Relaxed surfaces of IrAgMn2 (P4/mmm)

Miller indices refer to the conventional cell with roughly a = 2.8 Å, c = 7.5 Å. A slab's termination, or an adsorbate's site, needn't be the most stable one. Unless it was free, the lattice is the bulk crystal's, which may come from another functional.

A (001) slab (4 Ag, 4 Ir and 8 Mn atoms), relaxed in RPBE with the first 8 atoms held:
16
Lattice="3.9812 0 0 0 3.9812 0 0 0 27.8284" pbc="T T F"
Mn 1.991 0 6.013
Mn 0 1.991 6.013
Ir 0 0 7.689
Ir 1.991 1.991 7.689
Mn 1.991 0 9.489
Mn 0 1.991 9.489
Ag 0 0 11.606
Ag 1.991 1.991 11.606
Mn 1.991 0 13.73
Mn 0 1.991 13.73
Ir 0 0 15.511
Ir 1.991 1.991 15.511
Mn 1.991 0 17.248
Mn 0 1.991 17.248
Ag 0 0 19.34
Ag 1.991 1.991 19.34

A (001) slab with H added as an adsorbate (16 Ag, 1 H, 16 Ir and 32 Mn atoms), relaxed in RPBE with the first 32 atoms held:
65
Lattice="7.9623 0 0 0 7.9623 0 0 0 27.8284" pbc="T T F"
Ag 0 0 6.003
Ag 3.981 0 6.003
Ag 1.991 1.991 6.003
Ag 5.972 1.991 6.003
Ag 0 3.981 6.003
Ag 3.981 3.981 6.003
Ag 1.991 5.972 6.003
Ag 5.972 5.972 6.003
Mn 1.991 0 8.095
Mn 5.972 0 8.095
Mn 0 1.991 8.095
Mn 3.981 1.991 8.095
Mn 1.991 3.981 8.095
Mn 5.972 3.981 8.095
Mn 0 5.972 8.095
Mn 3.981 5.972 8.095
Ir 0 0 9.836
Ir 3.981 0 9.836
Ir 1.991 1.991 9.836
Ir 5.972 1.991 9.836
Ir 0 3.981 9.836
Ir 3.981 3.981 9.836
Ir 1.991 5.972 9.836
Ir 5.972 5.972 9.836
Mn 1.991 0 11.606
Mn 5.972 0 11.606
Mn 0 1.991 11.606
Mn 3.981 1.991 11.606
Mn 1.991 3.981 11.606
Mn 5.972 3.981 11.606
Mn 0 5.972 11.606
Mn 3.981 5.972 11.606
Ag 1.994 1.988 13.727
Ag 5.97 1.99 13.719
Ag 3.982 3.981 13.719
Ag 7.959 3.984 13.727
Ag 1.991 5.973 13.719
Ag 5.971 5.973 13.723
Ag 0 7.961 13.719
Ag 3.982 7.961 13.723
Mn 4.003 1.984 15.844
Mn 7.953 1.982 15.82
Mn 2 3.99 15.82
Mn 5.95 3.987 15.844
Mn 3.982 5.973 15.841
Mn 7.956 5.993 15.844
Mn 1.997 7.941 15.844
Mn 5.971 7.961 15.841
Ir 0.001 0.027 17.644
Ir 1.987 1.994 17.58
Ir 5.999 1.992 17.644
Ir 0.004 3.978 17.58
Ir 3.954 3.98 17.644
Ir 1.99 5.944 17.644
Ir 5.964 5.979 17.647
Ir 3.989 7.955 17.647
Mn 1.986 0.01 19.292
Mn 5.99 0.018 19.341
Mn 3.971 1.995 19.292
Mn 5.982 3.976 19.292
Mn 0.005 5.962 19.292
Mn 3.963 5.954 19.341
Mn 0.053 2.043 19.401
Mn 1.938 3.928 19.401
H 0.995 2.985 20.601

A (001) slab with N added as an adsorbate (16 Ag, 16 Ir, 32 Mn and 1 N atoms), relaxed in RPBE with the first 32 atoms held:
65
Lattice="7.9623 0 0 0 7.9623 0 0 0 27.8284" pbc="T T F"
Ag 0 0 6.003
Ag 3.981 0 6.003
Ag 1.991 1.991 6.003
Ag 5.972 1.991 6.003
Ag 0 3.981 6.003
Ag 3.981 3.981 6.003
Ag 1.991 5.972 6.003
Ag 5.972 5.972 6.003
Mn 1.991 0 8.095
Mn 5.972 0 8.095
Mn 0 1.991 8.095
Mn 3.981 1.991 8.095
Mn 1.991 3.981 8.095
Mn 5.972 3.981 8.095
Mn 0 5.972 8.095
Mn 3.981 5.972 8.095
Ir 0 0 9.836
Ir 3.981 0 9.836
Ir 1.991 1.991 9.836
Ir 5.972 1.991 9.836
Ir 0 3.981 9.836
Ir 3.981 3.981 9.836
Ir 1.991 5.972 9.836
Ir 5.972 5.972 9.836
Mn 1.991 0 11.606
Mn 5.972 0 11.606
Mn 0 1.991 11.606
Mn 3.981 1.991 11.606
Mn 1.991 3.981 11.606
Mn 5.972 3.981 11.606
Mn 0 5.972 11.606
Mn 3.981 5.972 11.606
Ag 0.001 0.002 13.717
Ag 3.98 0.001 13.717
Ag 1.99 1.991 13.721
Ag 5.973 1.991 13.711
Ag 0.001 3.979 13.717
Ag 3.98 3.98 13.717
Ag 1.991 5.972 13.711
Ag 5.971 5.972 13.715
Mn 4.009 1.991 15.827
Mn 7.934 1.991 15.827
Mn 1.991 4.009 15.827
Mn 5.972 3.988 15.831
Mn 3.988 5.972 15.831
Mn 7.956 5.972 15.831
Mn 1.991 7.934 15.827
Mn 5.972 7.956 15.831
Ir 1.991 1.991 17.491
Ir 3.985 3.985 17.604
Ir 7.958 3.985 17.604
Ir 5.972 5.972 17.644
Ir 3.985 7.958 17.604
Ir 7.958 7.958 17.604
Ir 5.972 1.991 17.652
Ir 1.99 5.972 17.652
Mn 1.99 0.042 19.343
Mn 5.972 0.018 19.324
Mn 0.042 1.991 19.343
Mn 3.939 1.991 19.344
Mn 1.99 3.939 19.343
Mn 5.972 3.963 19.324
Mn 0.018 5.972 19.323
Mn 3.963 5.972 19.323
N 1.99 1.991 19.808

A (001) slab (16 Ag, 16 Ir and 32 Mn atoms), relaxed in RPBE with the first 32 atoms held:
64
Lattice="7.9623 0 0 0 7.9623 0 0 0 27.8284" pbc="T T F"
Ag 0 0 6.003
Ag 3.981 0 6.003
Ag 1.991 1.991 6.003
Ag 5.972 1.991 6.003
Ag 0 3.981 6.003
Ag 3.981 3.981 6.003
Ag 1.991 5.972 6.003
Ag 5.972 5.972 6.003
Mn 1.991 0 8.095
Mn 5.972 0 8.095
Mn 0 1.991 8.095
Mn 3.981 1.991 8.095
Mn 1.991 3.981 8.095
Mn 5.972 3.981 8.095
Mn 0 5.972 8.095
Mn 3.981 5.972 8.095
Ir 0 0 9.836
Ir 3.981 0 9.836
Ir 1.991 1.991 9.836
Ir 5.972 1.991 9.836
Ir 0 3.981 9.836
Ir 3.981 3.981 9.836
Ir 1.991 5.972 9.836
Ir 5.972 5.972 9.836
Mn 1.991 0 11.606
Mn 5.972 0 11.606
Mn 0 1.991 11.606
Mn 3.981 1.991 11.606
Mn 1.991 3.981 11.606
Mn 5.972 3.981 11.606
Mn 0 5.972 11.606
Mn 3.981 5.972 11.606
Ag 0 0.001 13.73
Ag 3.981 0 13.73
Ag 1.99 1.991 13.73
Ag 5.973 1.991 13.73
Ag 0 3.98 13.73
Ag 3.981 3.981 13.73
Ag 1.991 5.972 13.73
Ag 5.971 5.972 13.729
Mn 1.991 0.001 15.853
Mn 5.972 -0.001 15.852
Mn 0.001 1.991 15.853
Mn 3.98 1.991 15.853
Mn 1.991 3.98 15.853
Mn 5.972 3.982 15.852
Mn -0.001 5.972 15.852
Mn 3.982 5.972 15.853
Ir 0 0 17.662
Ir 3.981 0 17.662
Ir 1.991 1.991 17.664
Ir 5.972 1.991 17.662
Ir 0 3.981 17.662
Ir 3.981 3.981 17.662
Ir 1.99 5.972 17.662
Ir 5.972 5.972 17.661
Mn 1.99 0 19.342
Mn 5.972 0.001 19.338
Mn 0 1.991 19.342
Mn 3.981 1.991 19.342
Mn 1.99 3.982 19.342
Mn 5.972 3.98 19.338
Mn 0.001 5.972 19.338
Mn 3.98 5.972 19.338
